Relaxed crystal structures

NiSi64 (P-43m), no spin, relaxed in r2SCAN+rVV10:
{"group": "P-43m", "cell": {"a": 10.87}, "sites": [["Ni", "1a", 0, 0, 0], ["Si", "6f", 0.2493, 0, 0], ["Si", "6g", 0.2501, 0.5, 0.5], ["Si", "12h", 0.2496, 0.5, 0], ["Si", "4e", 0.2513, 0.2513, 0.2513], ["Si", "4e", 0.7499, 0.7499, 0.7499], ["Si", "4e", 0.127, 0.127, 0.127], ["Si", "4e", 0.625, 0.625, 0.625], ["Si", "12i", 0.125, 0.125, 0.6256], ["Si", "12i", 0.6247, 0.6247, 0.1247]]}
